Relaxed structures from a DFT study of As on Al's site in ScAl7N8 (Cm)

They can include metastable forms and reference structures, such as a clean host or a free molecule. Learned potentials proposed many of the starting structures, and made any amorphous part.

A periodic cell (Al55AsN64Sc8), relaxed in r2SCAN:
128
Lattice="-10.0372 -6.3218 -0.0035 10.0372 -6.3218 0.0035 0.0141 -6.3218 10.9645" pbc="T T T"
Sc -5.044 -9.461 0.018
N -2.966 -9.46 0.016
Al 0.053 -9.5 0.026
N 1.99 -9.495 0.008
Sc 4.994 -9.505 0.021
As -5.006 -6.328 0.04
N -2.364 -6.32 0.028
Sc -0.126 -6.321 0.005
N 2.045 -6.322 0.003
Al 5.031 -6.322 0.03
N 6.997 -6.321 0.022
N -2.966 -3.183 0.015
N 1.988 -3.15 0.007
Al 0.052 -3.143 0.025
Al 2.519 -7.878 0.942
Al 2.518 -4.766 0.942
Al 2.435 -11.086 0.952
Al -2.487 -11.038 0.952
N -0.602 -10.969 0.999
N -0.469 -8.067 1.037
Al -7.606 -7.882 0.95
Al -2.337 -7.926 0.957
Al 7.55 -7.926 0.954
N -5.736 -7.786 1.02
N 4.425 -7.819 0.986
N -5.729 -4.864 1.015
N 4.424 -4.825 0.986
Al -2.336 -4.716 0.957
N -0.468 -4.576 1.038
N -0.601 -1.673 0.999
N -3.086 -7.885 2.735
Al 5.04 -7.884 2.748
N -3.084 -4.759 2.735
Al 5.04 -4.759 2.748
N -3.091 -11.075 2.762
Al -0.004 -11.042 2.765
N 1.902 -11.05 2.775
N -8.137 -7.916 2.773
Al -4.991 -7.875 2.767
Al 0.07 -7.933 2.777
N 1.969 -7.919 2.78
N 6.947 -7.89 2.765
Al -4.989 -4.77 2.765
Al 0.07 -4.71 2.778
N 1.969 -4.725 2.781
Al -0.005 -1.6 2.766
N -5.659 -6.322 3.55
Al 2.485 -12.644 3.649
Al -2.522 -9.479 3.646
N -0.642 -9.48 3.568
Al 7.515 -9.486 3.65
Al -2.432 -6.322 3.646
N 4.401 -6.322 3.553
N -0.643 -3.163 3.568
Al -2.454 -12.643 3.666
N -0.542 -12.643 3.673
Al -7.457 -9.476 3.66
N -5.54 -9.472 3.655
Al 2.581 -9.49 3.663
N 4.498 -9.494 3.657
N -0.513 -6.322 3.663
Al 2.52 -6.322 3.656
N -2.957 -12.643 5.491
Al 0.025 -12.643 5.518
N 1.986 -12.644 5.506
Sc 5.01 -12.643 5.491
N -7.961 -9.481 5.481
Al -4.988 -9.482 5.512
N -3.044 -9.486 5.503
Sc 0 -9.48 5.486
N 2.076 -9.484 5.483
Al 5.05 -9.483 5.515
N 6.994 -9.478 5.506
Sc 10.038 -9.485 5.49
N -2.958 -6.322 5.473
Al 0.026 -6.322 5.514
N 1.984 -6.322 5.508
Sc 5.013 -6.321 5.49
Al -2.467 -14.207 6.438
Al 2.563 -14.24 6.43
Al -2.467 -11.079 6.438
Al 7.559 -11.075 6.43
Al -7.491 -11.048 6.429
Al 2.563 -11.047 6.429
Al -2.478 -7.89 6.427
Al 2.546 -7.917 6.432
N -0.584 -14.14 6.465
N -0.584 -11.147 6.465
N -5.606 -10.967 6.473
N 4.444 -10.967 6.478
N -5.593 -7.997 6.475
N 4.432 -7.998 6.476
N -0.598 -7.809 6.465
N -0.598 -4.834 6.465
Al 0.075 -14.218 8.214
N 1.974 -14.226 8.235
N -8.132 -11.063 8.227
Al 0.075 -11.07 8.213
N 1.973 -11.062 8.234
Al -4.989 -11.045 8.228
Al 5.045 -11.042 8.243
N 6.954 -11.038 8.247
Al -4.992 -7.923 8.24
N -3.084 -7.927 8.243
Al 0.003 -7.894 8.224
N 1.905 -7.903 8.23
Al 5.048 -7.92 8.231
Al 0.003 -4.75 8.224
N -3.08 -14.213 8.259
N -3.08 -11.074 8.26
N -0.509 -12.644 8.946
N -5.632 -9.494 9.045
N 4.404 -9.471 9.049
N -0.645 -6.322 9.007
N -0.523 -15.798 9.149
Al 2.517 -15.814 9.123
Al -7.569 -12.644 9.121
N -5.684 -12.643 9.083
Al -2.376 -12.643 9.128
N 4.497 -12.643 9.149
Al 7.509 -12.643 9.121
N -0.523 -9.489 9.148
Al 2.516 -9.474 9.123
Al -2.44 -15.789 9.153
Al 2.564 -12.644 9.156
Al -2.44 -9.498 9.153
N -8.052 -12.645 10.954
Sc 9.955 -12.643 10.96

A periodic cell (Al55AsN64Sc8, charge -2), relaxed in r2SCAN:
128
Lattice="-10.0372 -6.3218 -0.0035 10.0372 -6.3218 0.0035 0.0141 -6.3218 10.9645" pbc="T T T"
N -2.894 -9.495 0.007
Al 0.042 -9.501 0.023
N -2.404 -6.329 0.028
Sc -0.113 -6.323 0.01
N 2.052 -6.314 0.007
Al 5.045 -6.307 0.032
N 7.012 -6.327 0.017
Sc -5.037 -3.263 0.034
N -2.924 -3.188 0.02
Al 0.049 -3.143 0.031
N 1.979 -3.133 0.006
Al -2.472 -11.056 0.945
Al -2.342 -7.947 0.949
Al 2.564 -7.899 0.929
Al 7.556 -7.931 0.947
Al 2.561 -4.742 0.927
N -0.589 -10.98 1.005
Al 2.483 -11.035 0.989
N -0.476 -8.059 1.039
Al -7.558 -7.85 0.952
N 4.456 -7.793 0.97
N 4.455 -4.789 0.96
Al -2.367 -4.723 0.964
N -0.482 -4.588 1.036
N -0.589 -1.661 0.997
N -5.731 -7.798 1.08
N -5.831 -4.467 1.286
Al -4.994 -11.062 2.722
N -3.074 -7.882 2.737
Al 5.04 -7.897 2.74
N -3.08 -11.074 2.758
N 1.858 -11.055 2.823
Al -0.011 -11.047 2.775
Al 5.052 -11.042 2.812
Al -10.031 -7.915 2.759
N -8.134 -7.903 2.778
Al 0.089 -7.939 2.772
N 1.99 -7.927 2.775
N 6.959 -7.896 2.762
Al -4.99 -7.842 2.758
N -3.06 -4.763 2.761
Al 0.083 -4.713 2.77
N 1.984 -4.721 2.772
N 4.421 -6.309 3.546
Al -7.441 -9.463 3.649
Al -2.52 -9.476 3.641
N -0.645 -9.474 3.568
Al 7.529 -9.489 3.648
N -5.642 -6.306 3.591
Al -2.417 -6.325 3.648
Al 2.544 -6.324 3.644
N -0.624 -3.163 3.562
Al -2.462 -12.648 3.66
N -0.556 -12.649 3.678
Al 2.505 -12.63 3.65
N -5.527 -9.456 3.655
Al 2.626 -9.505 3.658
N -0.491 -6.327 3.666
N 4.537 -9.446 3.759
N -2.953 -12.65 5.486
Al 0.042 -12.643 5.509
N 1.993 -12.643 5.512
Sc 5.034 -12.648 5.506
N -7.956 -9.479 5.471
Al -4.979 -9.472 5.493
N -3.032 -9.485 5.5
Sc 0.019 -9.486 5.48
N 2.085 -9.485 5.491
N 7.036 -9.495 5.51
N -2.933 -6.333 5.477
Al 0.053 -6.332 5.515
N 2.01 -6.331 5.505
Sc 5.008 -6.342 5.498
Sc 0.011 -3.171 5.482
Al 5.083 -9.482 5.55
Al -2.441 -14.216 6.417
Al 2.571 -14.239 6.427
Al -2.465 -11.084 6.43
Al 7.581 -11.088 6.432
Al -7.47 -11.045 6.421
Al 2.578 -11.047 6.43
N -5.591 -10.948 6.425
Al -2.464 -7.899 6.431
Al 2.586 -7.93 6.449
N -0.558 -14.139 6.452
N -0.58 -11.151 6.46
N 4.458 -10.981 6.484
N -5.586 -7.999 6.477
N 4.464 -8.023 6.488
N -0.586 -7.817 6.465
N -0.58 -4.848 6.461
N -3.026 -14.24 8.213
Al 0.079 -14.221 8.208
N 1.973 -14.22 8.228
N -8.142 -11.053 8.204
N -3.075 -11.081 8.248
Al 0.074 -11.074 8.212
N 1.967 -11.069 8.231
Al 5.049 -11.058 8.247
N 6.964 -11.056 8.243
Al -5.003 -11.038 8.196
N -3.077 -7.937 8.244
Al 0.012 -7.899 8.227
N 1.897 -7.908 8.23
Al 0.013 -4.755 8.221
Al -4.957 -14.254 8.267
Al -4.995 -7.943 8.252
N -5.721 -12.639 8.826
N -0.511 -12.649 8.953
N -5.655 -9.506 9.02
N 4.384 -9.509 9.016
N -0.636 -6.326 9.011
Al -2.422 -15.799 9.14
N -0.517 -15.803 9.133
Al 2.511 -15.818 9.123
Al -2.379 -12.667 9.108
N 4.501 -12.654 9.146
Al 7.52 -12.654 9.127
Al -7.54 -12.628 9.098
N -0.522 -9.496 9.145
Al 2.517 -9.476 9.124
Al 2.571 -12.645 9.157
Al -2.44 -9.512 9.161
As -4.782 -12.978 10.67
N 1.958 -15.793 10.947
Sc -4.974 -15.674 10.935
N -8.007 -12.61 10.947
Sc 10.007 -12.637 10.962

A periodic cell (Al55AsN64Sc8, charge -4), relaxed in r2SCAN:
128
Lattice="-10.0372 -6.3218 -0.0035 10.0372 -6.3218 0.0035 0.0141 -6.3218 10.9645" pbc="T T T"
N -2.912 -9.459 0.007
Al 0.032 -9.504 0.018
Sc -0.181 -6.322 0.005
N 2.033 -6.322 0.008
Al 5.032 -6.322 0.02
N 7.002 -6.322 0.005
N -2.913 -3.185 0.007
Al 0.032 -3.14 0.018
N -2.384 -6.323 0.142
Al -2.499 -11.037 0.926
Al 2.573 -7.914 0.906
Al 7.538 -7.929 0.93
N 4.469 -7.835 0.934
N 4.469 -4.808 0.934
Al 2.572 -4.73 0.907
Al 2.482 -11.068 0.98
N -0.608 -10.987 0.993
N -0.477 -8.078 1.042
Al -7.555 -7.898 0.977
Al -2.361 -7.934 0.986
Al -2.361 -4.711 0.986
N -0.478 -4.566 1.042
N -0.608 -1.656 0.992
N -5.853 -8.168 1.323
N -5.854 -4.475 1.322
Al -5.005 -11.051 2.713
N -3.083 -11.065 2.745
Al 5.032 -7.915 2.716
N 6.955 -7.9 2.749
Al -0.025 -11.054 2.763
N 1.841 -11.068 2.817
Al 5.053 -11.069 2.816
N -8.196 -7.897 2.814
Al -4.984 -7.896 2.813
N -3.063 -7.883 2.774
Al 0.098 -7.94 2.762
N 2 -7.929 2.765
Al 10.013 -7.912 2.767
N -3.064 -4.761 2.773
Al 0.098 -4.703 2.762
N 2 -4.715 2.765
N 4.435 -6.322 3.54
Al -2.489 -12.644 3.645
Al 2.499 -12.644 3.642
Al -2.517 -9.473 3.64
N -0.638 -9.476 3.56
Al 2.628 -9.518 3.639
Al 7.52 -9.493 3.643
Al -7.41 -9.447 3.636
N -5.644 -6.322 3.608
Al 2.56 -6.322 3.642
N -0.638 -3.167 3.561
N -0.586 -12.643 3.669
N -5.503 -9.5 3.74
N 4.535 -9.465 3.743
Al -2.41 -6.322 3.651
N -0.478 -6.322 3.664
Sc -5.044 -12.644 5.519
N -2.959 -12.644 5.468
Al 0.048 -12.644 5.486
N 1.992 -12.644 5.507
Sc 5.034 -12.644 5.514
N -7.956 -9.476 5.471
Al -4.953 -9.466 5.519
N -3.007 -9.463 5.484
Sc 0.024 -9.472 5.472
N 2.082 -9.489 5.474
Al 5.084 -9.499 5.523
N 7.031 -9.502 5.488
N -2.932 -6.322 5.479
Al 0.064 -6.322 5.517
N 2.022 -6.322 5.508
Sc 0.024 -3.172 5.473
Al -2.438 -14.219 6.39
Al 2.562 -14.239 6.429
N -0.554 -14.136 6.427
N -0.553 -11.151 6.426
Al -2.437 -11.068 6.389
Al 7.573 -11.076 6.431
Al -7.442 -11.032 6.442
Al 2.562 -11.048 6.429
N -5.576 -10.91 6.422
N 4.461 -8.056 6.424
Al -2.464 -7.889 6.427
Al 2.595 -7.934 6.445
N 4.445 -10.981 6.484
N -5.593 -7.985 6.48
N -0.591 -7.803 6.458
N -0.591 -4.841 6.458
N -3.016 -14.296 8.145
N -3.015 -10.992 8.144
Al -4.95 -14.24 8.207
Al 0.023 -14.2 8.21
N 1.933 -14.21 8.226
Al 0.023 -11.088 8.21
N 1.932 -11.078 8.225
N 6.949 -11.054 8.242
Al 10.034 -11.068 8.224
N -8.175 -11.042 8.205
Al -4.95 -11.047 8.208
N -3.088 -7.912 8.238
Al -0.003 -7.898 8.22
N 1.862 -7.925 8.209
Al 5.029 -11.031 8.257
Al -5.009 -7.934 8.253
N -5.835 -12.644 8.515
N -0.61 -12.644 8.954
N -5.679 -9.493 8.992
N 4.358 -9.472 8.996
N -0.649 -6.322 9.007
Al -2.441 -15.786 9.135
N -0.535 -15.802 9.134
Al 2.495 -15.814 9.113
Al -7.551 -12.644 9.075
N 4.481 -12.644 9.134
Al 7.509 -12.644 9.122
Al -2.442 -9.501 9.135
N -0.535 -9.485 9.134
Al 2.495 -9.474 9.113
Al -2.569 -12.644 9.158
Al 2.547 -12.644 9.159
As -4.694 -12.642 10.271
N 1.948 -15.817 10.94
N -8.004 -12.644 10.943
N 1.948 -9.471 10.94
Sc -5.01 -15.583 10.956
Sc 10.011 -12.644 10.957
Sc -5.01 -9.703 10.956

A periodic cell (Al55AsN64Sc8, charge -3, atomic moments summing to 0.6 μB), relaxed in r2SCAN:
128
Lattice="-10.0372 -6.3218 -0.0035 10.0372 -6.3218 0.0035 0.0141 -6.3218 10.9645" pbc="T T T"
N -2.913 -9.461 0.009
Al 0.035 -9.503 0.021
Sc -0.148 -6.322 0.007
N 2.039 -6.321 0.003
Al 5.034 -6.321 0.021
N 7.003 -6.322 0.008
N -2.914 -3.184 0.009
Al 0.036 -3.141 0.022
N -2.404 -6.323 0.091
Al -2.494 -11.038 0.93
Al 2.569 -7.909 0.909
Al 7.542 -7.927 0.934
N 4.464 -7.841 0.936
N 4.464 -4.801 0.935
Al 2.568 -4.734 0.91
Al 2.488 -11.074 0.973
N -0.604 -10.985 0.993
N -0.482 -8.067 1.038
Al -7.547 -7.89 0.97
Al -2.362 -7.934 0.977
Al -2.362 -4.711 0.976
N -0.482 -4.577 1.038
N -0.605 -1.658 0.992
N -5.807 -8.057 1.256
N -5.811 -4.579 1.259
N -3.084 -11.067 2.748
Al 5.034 -7.911 2.714
Al 5.034 -4.732 2.714
Al -0.016 -11.052 2.762
N 1.857 -11.064 2.806
Al 5.051 -11.079 2.805
N -8.18 -7.901 2.801
Al -4.986 -7.885 2.802
N -3.063 -7.881 2.767
Al 0.09 -7.939 2.764
N 1.991 -7.928 2.762
N 6.953 -7.898 2.752
Al 10.021 -7.913 2.765
N -3.063 -4.763 2.766
Al 0.09 -4.705 2.764
N 1.991 -4.715 2.763
N 4.425 -6.322 3.528
Al -2.481 -12.644 3.647
Al 2.501 -12.643 3.644
Al -7.424 -9.453 3.641
Al -2.518 -9.475 3.64
N -0.639 -9.478 3.56
Al 2.614 -9.512 3.644
Al 7.519 -9.491 3.643
N -5.645 -6.321 3.614
Al 2.55 -6.322 3.633
N -0.639 -3.165 3.56
N -0.576 -12.643 3.67
N -5.514 -9.493 3.716
N 4.524 -9.471 3.72
Al -2.413 -6.322 3.653
N -0.484 -6.322 3.662
N -2.962 -12.644 5.472
Al 0.039 -12.644 5.494
N 1.985 -12.643 5.507
Sc 5.034 -12.643 5.517
N -7.963 -9.475 5.47
Al -4.964 -9.469 5.508
N -3.016 -9.472 5.493
Sc 0.013 -9.477 5.474
N 2.074 -9.49 5.473
Al 5.073 -9.496 5.512
N 7.021 -9.493 5.496
N -2.933 -6.322 5.481
Al 0.055 -6.322 5.512
N 2.014 -6.322 5.498
Sc 4.995 -6.322 5.494
Sc 0.013 -3.166 5.474
Al -2.451 -14.212 6.404
Al 2.563 -14.238 6.426
N -0.569 -14.135 6.44
N -0.569 -11.152 6.439
Al -2.452 -11.076 6.404
Al 7.571 -11.075 6.43
Al -7.459 -11.033 6.425
Al 2.563 -11.048 6.426
N -5.588 -10.925 6.417
N 4.45 -8.04 6.421
Al -2.466 -7.89 6.427
Al 2.579 -7.932 6.429
N 4.444 -10.973 6.481
N -5.593 -7.991 6.478
N -0.591 -7.804 6.457
N -0.591 -4.839 6.456
N -3.043 -14.255 8.184
Al 0.043 -14.207 8.208
N 1.943 -14.213 8.225
Al 0.043 -11.08 8.208
N 1.943 -11.074 8.224
N -8.165 -11.047 8.2
Al -4.979 -11.028 8.192
N -3.043 -11.033 8.185
N 6.951 -11.046 8.242
N -3.086 -7.92 8.239
Al -0.002 -7.897 8.218
N 1.872 -7.919 8.204
Al 5.059 -7.937 8.196
Al -0.002 -4.747 8.218
Al 5.031 -11.034 8.254
Al -5.006 -7.932 8.251
N -5.788 -12.643 8.62
N -0.57 -12.643 8.954
N -5.676 -9.492 8.996
N 4.361 -9.474 9
N -0.646 -6.322 9.007
Al -2.441 -15.785 9.142
N -0.532 -15.799 9.133
Al 2.497 -15.815 9.114
Al -7.56 -12.643 9.07
Al -2.474 -12.644 9.139
N 4.486 -12.643 9.134
Al 7.51 -12.644 9.123
Al -2.441 -9.503 9.143
N -0.532 -9.488 9.134
Al 2.497 -9.473 9.114
Al 2.555 -12.643 9.154
As -4.716 -12.644 10.348
N 1.958 -15.817 10.945
N -8.002 -12.644 10.931
N 1.959 -9.47 10.946
Sc -5.006 -15.602 10.956
Sc 10.011 -12.643 10.957
Sc -5.007 -9.684 10.956

A periodic cell (Al55AsN64Sc8, charge -1, atomic moments summing to 0.6 μB), relaxed in r2SCAN:
128
Lattice="-10.0372 -6.3218 -0.0035 10.0372 -6.3218 0.0035 0.0141 -6.3218 10.9645" pbc="T T T"
N -2.928 -9.48 0.013
Al 0.051 -9.501 0.028
N 1.973 -9.488 0
N -2.42 -6.308 0.032
Sc -0.13 -6.313 0.01
N 2.035 -6.317 0.005
Al 5.029 -6.314 0.034
N 6.996 -6.322 0.02
Sc -5.039 -3.208 0.021
N -2.944 -3.175 0.017
Al 0.037 -3.141 0.029
N 1.966 -3.146 0.004
Al -2.481 -11.047 0.95
Al 2.532 -7.885 0.936
Al 2.531 -4.752 0.934
Al 2.509 -11.072 0.96
N -0.598 -10.974 1.002
N -0.48 -8.056 1.033
Al -7.602 -7.877 0.957
Al -2.348 -7.934 0.951
Al 7.551 -7.921 0.952
N 4.429 -7.806 0.983
N 4.431 -4.807 0.973
Al -2.367 -4.707 0.969
N -0.49 -4.577 1.041
N -0.597 -1.66 1
N -5.766 -7.831 1.077
N -5.714 -4.71 1.107
N -3.086 -7.882 2.734
Al 5.035 -7.89 2.745
Al 5.035 -4.748 2.737
N -3.092 -11.073 2.76
N 1.896 -11.05 2.784
Al 0.004 -11.043 2.764
N -8.147 -7.91 2.783
Al -5 -7.864 2.77
Al 0.072 -7.933 2.773
N 1.97 -7.921 2.777
N 6.95 -7.89 2.765
Al 10.031 -7.915 2.772
Al -4.988 -4.752 2.766
N -3.071 -4.758 2.758
Al 0.067 -4.707 2.776
N 1.968 -4.721 2.776
N 4.404 -6.315 3.549
Al 2.493 -12.637 3.648
Al -2.524 -9.477 3.641
N -0.644 -9.478 3.564
N -5.654 -6.315 3.573
Al -2.429 -6.321 3.648
Al 2.525 -6.321 3.648
N -0.64 -3.159 3.569
Al -2.461 -12.641 3.663
N -0.551 -12.639 3.676
Al -7.456 -9.47 3.658
N -5.54 -9.468 3.662
Al 2.594 -9.494 3.662
N 4.508 -9.476 3.697
Al 7.516 -9.486 3.653
N -0.507 -6.323 3.664
N -2.959 -12.645 5.488
Al 0.029 -12.642 5.514
N 1.984 -12.642 5.508
Sc 5.019 -12.644 5.497
N -7.965 -9.48 5.479
Al -4.988 -9.478 5.504
N -3.041 -9.485 5.501
Sc 0.001 -9.482 5.483
N 2.071 -9.486 5.485
Al 5.058 -9.486 5.522
N 7.006 -9.484 5.511
Sc 10.038 -9.486 5.49
N -2.949 -6.326 5.476
Al 0.032 -6.326 5.514
N 1.99 -6.325 5.504
Sc 5.007 -6.33 5.49
Al -2.46 -14.21 6.429
Al 2.562 -14.239 6.43
Al -2.472 -11.081 6.435
Al 7.564 -11.08 6.432
Al -7.487 -11.047 6.425
N -5.605 -10.96 6.448
Al 2.563 -11.048 6.43
Al -2.476 -7.893 6.429
Al 2.556 -7.923 6.436
N -0.578 -14.137 6.461
N -0.589 -11.149 6.464
N 4.444 -10.973 6.479
N -5.594 -7.997 6.474
N 4.438 -8.012 6.469
N -0.598 -7.811 6.465
N -0.595 -4.84 6.464
N -3.062 -14.226 8.238
Al 0.071 -14.218 8.214
N 1.967 -14.223 8.233
N -8.141 -11.06 8.216
Al 0.067 -11.072 8.213
N 1.961 -11.068 8.232
Al 5.04 -11.051 8.245
Al -5.002 -11.043 8.208
N 6.953 -11.045 8.246
Al -4.998 -7.933 8.244
N -3.085 -7.929 8.243
Al 0.002 -7.896 8.225
N 1.895 -7.906 8.227
Al 5.056 -7.937 8.232
Al 0.004 -4.753 8.223
N -3.084 -11.075 8.254
N -5.704 -12.649 8.945
N -0.521 -12.646 8.955
N -5.646 -9.502 9.026
N 4.383 -9.491 9.026
N -0.644 -6.323 9.011
Al -2.433 -15.793 9.149
N -0.52 -15.801 9.142
Al 2.512 -15.816 9.125
Al -2.387 -12.651 9.117
Al -7.559 -12.639 9.108
N 4.493 -12.65 9.148
Al 7.51 -12.647 9.126
N -0.529 -9.492 9.145
Al 2.506 -9.476 9.124
Al 2.561 -12.645 9.158
Al -2.445 -9.502 9.156
As -4.87 -12.943 10.79
N -8.024 -12.634 10.949
Sc -5.001 -15.734 10.954
Sc 9.988 -12.635 10.962

A periodic cell (Al55AsN64Sc8, charge +1, atomic moments summing to 0.7 μB), relaxed in r2SCAN:
128
Lattice="-10.0372 -6.3218 -0.0035 10.0372 -6.3218 0.0035 0.0141 -6.3218 10.9645" pbc="T T T"
N -2.961 -9.477 0.013
Al 0.044 -9.487 0.028
N 2.003 -9.489 0.021
As -4.984 -6.324 0.041
Sc 0.012 -6.322 0.01
N 2.079 -6.322 0.004
Al 5.062 -6.322 0.027
N 7.014 -6.322 0.025
N -2.961 -3.167 0.013
Al 0.043 -3.156 0.028
N 2.003 -3.155 0.021
N -2.963 -6.322 0.073
Al 2.509 -11.082 0.948
Al -7.529 -7.884 0.945
Al -2.46 -11.053 0.954
N -0.573 -10.974 0.989
Al -2.42 -7.956 0.986
N -0.556 -8.003 0.997
Al 2.561 -7.886 0.951
Al 7.577 -7.914 0.957
N -5.604 -7.784 1.035
N 4.447 -7.813 0.985
N -5.603 -4.862 1.032
Al 2.561 -4.758 0.951
N 4.447 -4.831 0.984
Al -2.42 -4.688 0.986
N -0.556 -4.641 0.998
N -0.573 -1.67 0.989
Al -4.977 -11.083 2.747
N -3.07 -11.079 2.762
N 1.945 -11.056 2.754
Al 0.031 -11.049 2.756
Al -10.006 -7.916 2.753
N -8.093 -7.91 2.75
Al -4.959 -7.883 2.809
N -3.067 -7.89 2.771
Al 0.051 -7.923 2.762
N 1.955 -7.918 2.759
Al 5.061 -7.882 2.75
N 6.968 -7.887 2.765
Al -4.959 -4.762 2.808
N -3.067 -4.755 2.77
Al 0.052 -4.721 2.762
N 1.955 -4.726 2.759
N -0.617 -9.484 3.548
N 4.404 -6.322 3.542
N -0.618 -3.159 3.548
N -5.638 -6.322 3.558
Al 2.52 -6.322 3.645
Al -2.433 -12.644 3.671
N -0.516 -12.643 3.672
Al 2.508 -12.644 3.654
Al -7.454 -9.48 3.655
N -5.533 -9.478 3.651
Al -2.496 -9.493 3.654
Al 2.584 -9.486 3.658
N 4.504 -9.488 3.654
Al 7.541 -9.474 3.657
Al -2.417 -6.322 3.674
N -0.507 -6.322 3.666
Sc -0.002 -15.8 5.487
N -2.954 -12.644 5.491
Al 0.039 -12.643 5.523
N 1.993 -12.644 5.503
Sc 5.018 -12.643 5.506
N -7.97 -9.474 5.471
Al -4.975 -9.47 5.498
N -3.024 -9.484 5.502
Sc -0.002 -9.487 5.487
N 2.068 -9.492 5.474
Al 5.062 -9.495 5.502
N 7.013 -9.481 5.505
N -2.951 -6.322 5.486
Al 0.043 -6.322 5.517
N 1.996 -6.322 5.498
Sc 5.01 -6.322 5.484
Al -2.461 -14.208 6.432
Al 2.554 -14.239 6.432
Al -2.461 -11.08 6.433
Al 7.575 -11.076 6.434
Al -7.486 -11.04 6.413
Al 2.554 -11.048 6.432
N -5.604 -10.945 6.431
N 4.434 -8.02 6.434
Al -2.462 -7.889 6.43
Al 2.552 -7.925 6.416
N -0.581 -14.128 6.484
N -0.581 -11.159 6.484
N 4.44 -10.968 6.481
N -5.597 -7.997 6.477
N -0.583 -7.809 6.468
N -0.583 -4.834 6.468
Al 0.04 -14.204 8.239
N 1.948 -14.209 8.246
N -8.116 -11.058 8.22
Al 0.04 -11.083 8.239
N 1.948 -11.08 8.245
Al -4.987 -11.013 8.172
Al 5.059 -11.046 8.236
N 6.967 -11.045 8.249
Al 5.05 -7.952 8.176
Al -4.978 -7.919 8.233
N -3.07 -7.921 8.245
Al 0.022 -7.894 8.225
N 1.921 -7.908 8.223
Al 0.022 -4.75 8.225
N -3.083 -14.235 8.252
N -3.083 -11.053 8.252
N -5.634 -12.643 8.898
N -0.619 -12.644 9.047
N -5.636 -9.487 9.034
N 4.4 -9.478 9.037
N -0.618 -6.322 9.025
Al -2.429 -15.803 9.148
Al 2.511 -15.805 9.119
Al -7.514 -12.644 9.078
Al -2.488 -12.644 9.108
Al 2.594 -12.644 9.141
N 4.511 -12.644 9.149
Al 7.534 -12.644 9.129
Al -2.429 -9.485 9.147
Al 2.511 -9.483 9.119
N -0.516 -15.8 9.155
N -0.516 -9.488 9.155
N -7.939 -12.644 10.939
Sc 5.024 -15.798 10.963
Sc 5.025 -9.49 10.964
Sc 0.003 -6.322 10.953

A periodic cell (Al27AsN32Sc4), relaxed in r2SCAN:
64
Lattice="-5.0116 6.3218 5.4805 5.0116 6.3218 -5.4805 -5.0257 6.3218 -5.484" pbc="T T T"
Al 0.025 11.055 -8.202
N -0.631 9.473 -7.429
Al -2.511 9.462 -7.334
Al -2.451 12.642 -7.276
N -0.534 12.642 -7.293
Al -4.967 9.411 -5.505
Sc -0.032 9.45 -5.482
N 2.028 9.442 -5.486
N -3.012 9.452 -5.474
N -3 12.642 -5.468
N -3.011 15.832 -5.474
Al -4.967 15.873 -5.504
As -0.026 6.322 -5.385
N 2.07 6.32 -5.413
Sc -5.092 12.642 -5.336
N -5.629 10.829 -4.603
Al -2.485 11.074 -4.554
Al -2.485 14.21 -4.554
N -5.629 14.455 -4.603
Al -2.492 7.876 -4.52
Al 2.586 7.927 -4.504
N -5.568 7.952 -4.492
N -0.603 11.147 -4.53
N -5.568 17.332 -4.491
N -0.597 7.812 -4.345
Al -5.013 11.003 -2.861
Al -5.013 14.28 -2.86
Al 0 11.079 -2.768
N -3.078 4.736 -2.709
N 1.956 4.753 -2.698
Al -4.986 7.907 -2.721
N -3.078 7.904 -2.709
N 1.956 7.888 -2.698
N -3.097 11.039 -2.744
N -3.097 14.244 -2.744
Al 0.058 4.754 -2.611
Al 0.058 7.887 -2.61
N -5.708 12.641 -2.503
Al -7.46 12.642 -1.979
N -0.656 12.642 -1.969
Al -7.522 9.501 -1.853
N -5.641 9.488 -1.948
Al -2.541 12.642 -1.864
Al -2.455 3.146 -1.824
N -0.54 3.123 -1.832
Al -2.489 6.32 -1.814
N -0.601 6.32 -1.842
Al -2.454 9.494 -1.824
N -0.539 9.517 -1.831
N -7.886 12.642 -0.065
Al -4.976 6.32 0.021
N -3.023 6.32 0.03
Sc -5.045 9.513 -0.001
N -2.984 9.52 -0.006
Al -2.468 4.692 0.93
N -5.614 7.816 0.95
Al -2.468 7.948 0.93
Al -2.426 11.036 0.977
Al -7.504 11.086 0.96
N -5.607 11.152 1.133
N -3.128 4.716 2.721
Al -5.011 7.883 2.712
N -3.127 7.924 2.721
Sc -4.982 6.32 5.434

A periodic cell (Al27AsN32Sc4), relaxed in r2SCAN:
64
Lattice="-5.0116 6.3218 5.4805 5.0116 6.3218 -5.4805 -5.0257 6.3218 -5.484" pbc="T T T"
Al 0.018 11.049 -8.185
N -0.645 9.47 -7.413
Al -2.525 9.465 -7.327
Al -2.458 12.643 -7.276
N -0.544 12.643 -7.286
Al -4.975 9.425 -5.486
Sc -0.04 9.443 -5.472
N 2.023 9.444 -5.474
N -3.025 9.459 -5.467
N -2.994 12.642 -5.465
N -3.024 15.827 -5.466
Al -4.974 15.86 -5.487
As -0.064 6.32 -5.374
N 2.165 6.321 -5.403
Sc -5.082 12.643 -5.361
N -5.636 10.856 -4.588
N -5.636 14.43 -4.588
Al -2.528 7.875 -4.512
Al 2.595 7.932 -4.494
N -5.564 7.977 -4.469
Al -2.489 11.073 -4.543
N -0.607 11.141 -4.523
Al -2.489 14.212 -4.544
N -5.563 17.308 -4.469
N -0.631 7.804 -4.338
Al -5.03 11.019 -2.839
Al -0.005 11.079 -2.758
Al -5.03 14.267 -2.84
N -3.091 4.735 -2.692
N 1.938 4.755 -2.697
Al -4.993 7.915 -2.704
N -3.091 7.907 -2.693
N 1.937 7.887 -2.696
N -3.109 11.044 -2.735
N -3.109 14.241 -2.735
Al 0.039 4.747 -2.608
Al 0.039 7.894 -2.608
N -5.722 12.643 -2.424
Al -7.487 12.643 -1.954
N -0.655 12.643 -1.974
N -5.656 9.493 -1.933
Al -2.538 12.643 -1.852
Al -2.465 3.143 -1.814
N -0.549 3.124 -1.815
Al -2.505 6.321 -1.805
N -0.614 6.321 -1.849
Al -7.536 9.499 -1.846
Al -2.465 9.499 -1.814
N -0.549 9.517 -1.815
Al -4.988 6.321 0.031
N -3.037 6.321 0.038
Sc -5.052 9.521 0.009
N -2.989 9.52 0.007
N -7.937 12.643 -0.049
Sc -0.039 12.643 -0.028
Al -2.478 4.698 0.938
Al -2.479 7.944 0.938
N -5.619 7.823 0.957
Al -2.417 11.031 0.986
Al -7.54 11.089 0.969
N -5.643 11.16 1.143
N -3.136 4.716 2.728
Al -5.016 7.884 2.722
N -3.135 7.925 2.728
